Relaxed structures from a DFT study of the reaction SiH2Cl2(g) → SiH2Cl* + Cl* (dissociative adsorption; the two halves go to facing atoms of two dimer rows) at whichever two nearby dimer atoms give the lowest path (bare Ge and bare Ge) on clean Ge(001)-2×1, strained by −1.5% in its plane

They can include metastable forms and reference structures, such as a clean host or a free molecule. Learned potentials proposed many of the starting structures, and made any amorphous part.

A slab (Cl2Ge112H34Si), relaxed in r2SCAN+rVV10 with the first 64 atoms held:
149
Lattice="15.761 0 0 0 15.761 0 0 0 27.5" pbc="T T F"
H 1.97 0.81 6
H 5.91 0.81 6
H 9.851 0.81 6
H 13.791 0.81 6
H 1.97 3.13 6
H 5.91 3.13 6
H 9.851 3.13 6
H 13.791 3.13 6
H 1.97 4.751 6
H 5.91 4.751 6
H 9.851 4.751 6
H 13.791 4.751 6
H 1.97 7.07 6
H 5.91 7.07 6
H 9.851 7.07 6
H 13.791 7.07 6
H 1.97 8.691 6
H 5.91 8.691 6
H 9.851 8.691 6
H 13.791 8.691 6
H 1.97 11.01 6
H 5.91 11.01 6
H 9.851 11.01 6
H 13.791 11.01 6
H 1.97 12.631 6
H 5.91 12.631 6
H 9.851 12.631 6
H 13.791 12.631 6
H 1.97 14.951 6
H 5.91 14.951 6
H 9.851 14.951 6
H 13.791 14.951 6
Ge 1.97 1.97 7.013
Ge 5.91 1.97 7.013
Ge 9.851 1.97 7.013
Ge 13.791 1.97 7.013
Ge 1.97 5.91 7.013
Ge 5.91 5.91 7.013
Ge 9.851 5.91 7.013
Ge 13.791 5.91 7.013
Ge 1.97 9.851 7.013
Ge 5.91 9.851 7.013
Ge 9.851 9.851 7.013
Ge 13.791 9.851 7.013
Ge 1.97 13.791 7.013
Ge 5.91 13.791 7.013
Ge 9.851 13.791 7.013
Ge 13.791 13.791 7.013
Ge 0 1.97 8.442
Ge 3.94 1.97 8.442
Ge 7.88 1.97 8.442
Ge 11.821 1.97 8.442
Ge 0 5.91 8.442
Ge 3.94 5.91 8.442
Ge 7.88 5.91 8.442
Ge 11.821 5.91 8.442
Ge 0 9.851 8.442
Ge 3.94 9.851 8.442
Ge 7.88 9.851 8.442
Ge 11.821 9.851 8.442
Ge 0 13.791 8.442
Ge 3.94 13.791 8.442
Ge 7.88 13.791 8.442
Ge 11.821 13.791 8.442
Ge 4.007 -0.001 9.871
Ge 7.881 0.001 9.876
Ge 11.876 -0.001 9.879
Ge 3.964 3.939 9.864
Ge 7.839 3.945 9.88
Ge 11.842 3.941 9.864
Ge 15.715 3.938 9.864
Ge 3.994 7.88 9.871
Ge 7.839 7.872 9.851
Ge 11.858 7.881 9.866
Ge 15.748 7.878 9.86
Ge 3.952 11.822 9.865
Ge 7.814 11.827 9.861
Ge 11.831 11.823 9.864
Ge 15.711 11.828 9.858
Ge 15.743 15.758 9.875
Ge 2.001 -0.001 11.21
Ge 1.955 3.936 11.207
Ge 9.851 3.952 11.233
Ge 1.99 7.883 11.214
Ge 9.838 7.883 11.188
Ge 1.943 11.821 11.211
Ge 9.815 11.854 11.196
Ge 9.884 15.749 11.246
Ge 5.889 3.936 11.384
Ge 13.773 3.919 11.369
Ge 5.931 7.878 11.389
Ge 13.809 7.877 11.357
Ge 5.876 11.827 11.376
Ge 13.777 11.848 11.356
Ge 13.812 15.742 11.401
Ge 5.95 15.756 11.386
Ge 9.734 9.861 12.543
Ge 1.976 1.969 12.618
Ge 9.851 1.98 12.642
Ge 1.976 5.907 12.612
Ge 9.819 5.942 12.63
Ge 1.953 9.852 12.624
Ge 1.98 13.79 12.62
Ge 9.887 13.782 12.662
Ge 13.837 5.9 12.817
Ge 5.901 9.861 12.849
Ge 13.831 9.864 12.786
Ge 5.918 1.966 12.862
Ge 13.799 1.962 12.86
Ge 5.911 5.899 12.864
Ge 5.94 13.789 12.863
Ge 13.773 13.775 12.893
Ge 11.702 9.963 13.959
Ge 3.869 1.837 14.22
Ge 11.763 1.781 14.239
Ge 0.085 2.098 14.218
Ge 7.96 2.081 14.242
Ge 0.091 5.769 14.214
Ge 7.964 5.763 14.222
Ge 11.797 5.861 14.187
Ge 3.86 6.047 14.219
Ge 3.856 9.719 14.208
Ge 0.059 9.99 14.232
Ge 7.94 10.036 14.205
Ge 7.979 13.608 14.239
Ge 0.083 13.653 14.216
Ge 3.881 13.928 14.212
Ge 11.723 13.824 14.278
Ge 2.957 3.94 15.023
Ge 0.971 7.883 15.014
Ge 2.973 11.827 15.014
Ge 8.874 15.723 15.023
Ge 0.988 15.754 15.022
Ge 10.772 3.832 15.066
Ge 10.968 7.967 15.087
Ge 8.458 7.905 15.299
Ge 10.962 11.765 15.43
Ge 0.573 3.934 15.863
Ge 8.404 3.935 15.893
Ge 3.351 7.887 15.857
Ge 0.596 11.829 15.863
Ge 8.427 11.79 15.927
Ge 11.249 15.709 15.865
Ge 3.369 15.758 15.858
H 13.632 10.958 17.212
Si 12.151 10.921 17.313
Cl 8.029 7.906 17.447
Cl 11.751 8.799 17.47
H 11.722 11.355 18.663

A slab (Cl2Ge112H34Si), relaxed in r2SCAN+rVV10 with the first 64 atoms held:
149
Lattice="15.761 0 0 0 15.761 0 0 0 27.5" pbc="T T F"
H 1.97 0.81 6
H 5.91 0.81 6
H 9.851 0.81 6
H 13.791 0.81 6
H 1.97 3.13 6
H 5.91 3.13 6
H 9.851 3.13 6
H 13.791 3.13 6
H 1.97 4.751 6
H 5.91 4.751 6
H 9.851 4.751 6
H 13.791 4.751 6
H 1.97 7.07 6
H 5.91 7.07 6
H 9.851 7.07 6
H 13.791 7.07 6
H 1.97 8.691 6
H 5.91 8.691 6
H 9.851 8.691 6
H 13.791 8.691 6
H 1.97 11.01 6
H 5.91 11.01 6
H 9.851 11.01 6
H 13.791 11.01 6
H 1.97 12.631 6
H 5.91 12.631 6
H 9.851 12.631 6
H 13.791 12.631 6
H 1.97 14.951 6
H 5.91 14.951 6
H 9.851 14.951 6
H 13.791 14.951 6
Ge 1.97 1.97 7.013
Ge 5.91 1.97 7.013
Ge 9.851 1.97 7.013
Ge 13.791 1.97 7.013
Ge 1.97 5.91 7.013
Ge 5.91 5.91 7.013
Ge 9.851 5.91 7.013
Ge 13.791 5.91 7.013
Ge 1.97 9.851 7.013
Ge 5.91 9.851 7.013
Ge 9.851 9.851 7.013
Ge 13.791 9.851 7.013
Ge 1.97 13.791 7.013
Ge 5.91 13.791 7.013
Ge 9.851 13.791 7.013
Ge 13.791 13.791 7.013
Ge 0 1.97 8.442
Ge 3.94 1.97 8.442
Ge 7.88 1.97 8.442
Ge 11.821 1.97 8.442
Ge 0 5.91 8.442
Ge 3.94 5.91 8.442
Ge 7.88 5.91 8.442
Ge 11.821 5.91 8.442
Ge 0 9.851 8.442
Ge 3.94 9.851 8.442
Ge 7.88 9.851 8.442
Ge 11.821 9.851 8.442
Ge 0 13.791 8.442
Ge 3.94 13.791 8.442
Ge 7.88 13.791 8.442
Ge 11.821 13.791 8.442
Ge 4.006 -0.001 9.871
Ge 7.88 0.001 9.875
Ge 11.875 -0.001 9.879
Ge 3.963 3.938 9.863
Ge 7.838 3.945 9.879
Ge 11.842 3.941 9.863
Ge 15.714 3.938 9.865
Ge 3.995 7.88 9.87
Ge 7.841 7.873 9.852
Ge 11.859 7.88 9.867
Ge 15.748 7.878 9.862
Ge 3.951 11.822 9.864
Ge 7.814 11.827 9.862
Ge 11.831 11.823 9.863
Ge 15.709 11.827 9.86
Ge 15.742 15.758 9.875
Ge 1.955 3.937 11.208
Ge 9.852 3.954 11.231
Ge 1.991 7.882 11.213
Ge 9.84 7.884 11.189
Ge 1.942 11.821 11.21
Ge 9.817 11.854 11.196
Ge 2 15.759 11.209
Ge 9.883 15.75 11.246
Ge 5.887 3.935 11.381
Ge 13.772 3.92 11.371
Ge 5.931 7.879 11.387
Ge 13.808 7.876 11.361
Ge 5.874 11.826 11.375
Ge 13.772 11.846 11.36
Ge 13.811 15.743 11.401
Ge 5.95 15.755 11.384
Ge 9.741 9.862 12.543
Ge 1.976 1.969 12.617
Ge 9.85 1.983 12.639
Ge 1.978 5.907 12.613
Ge 9.826 5.942 12.63
Ge 1.957 9.852 12.623
Ge 1.979 13.79 12.619
Ge 9.886 13.783 12.66
Ge 13.837 5.899 12.824
Ge 5.901 9.861 12.844
Ge 13.828 9.861 12.794
Ge 5.918 1.966 12.858
Ge 13.797 1.963 12.863
Ge 5.91 5.897 12.854
Ge 5.938 13.788 12.86
Ge 13.771 13.774 12.897
Ge 11.699 9.954 13.973
Ge 3.869 1.836 14.217
Ge 11.758 1.782 14.24
Ge 0.086 2.097 14.219
Ge 7.958 2.079 14.238
Ge 0.094 5.769 14.219
Ge 7.961 5.758 14.208
Ge 11.797 5.86 14.197
Ge 3.866 6.046 14.217
Ge 3.86 9.719 14.207
Ge 0.064 9.99 14.229
Ge 7.94 10.035 14.196
Ge 7.976 13.607 14.234
Ge 0.083 13.651 14.217
Ge 3.881 13.928 14.211
Ge 11.72 13.828 14.282
Ge 2.965 3.94 15.02
Ge 0.978 7.883 15.014
Ge 2.974 11.826 15.014
Ge 8.87 15.723 15.021
Ge 0.989 15.752 15.02
Ge 10.763 3.832 15.071
Ge 10.951 7.961 15.097
Ge 8.437 7.901 15.284
Ge 10.957 11.766 15.432
Ge 0.583 3.932 15.864
Ge 8.389 3.938 15.887
Ge 3.359 7.888 15.858
Ge 0.597 11.827 15.864
Ge 8.423 11.786 15.919
Ge 11.241 15.713 15.868
Ge 3.369 15.759 15.856
H 13.599 10.929 17.248
Si 12.117 10.923 17.333
Cl 7.953 7.904 17.419
Cl 11.669 8.816 17.508
H 11.688 11.388 18.673
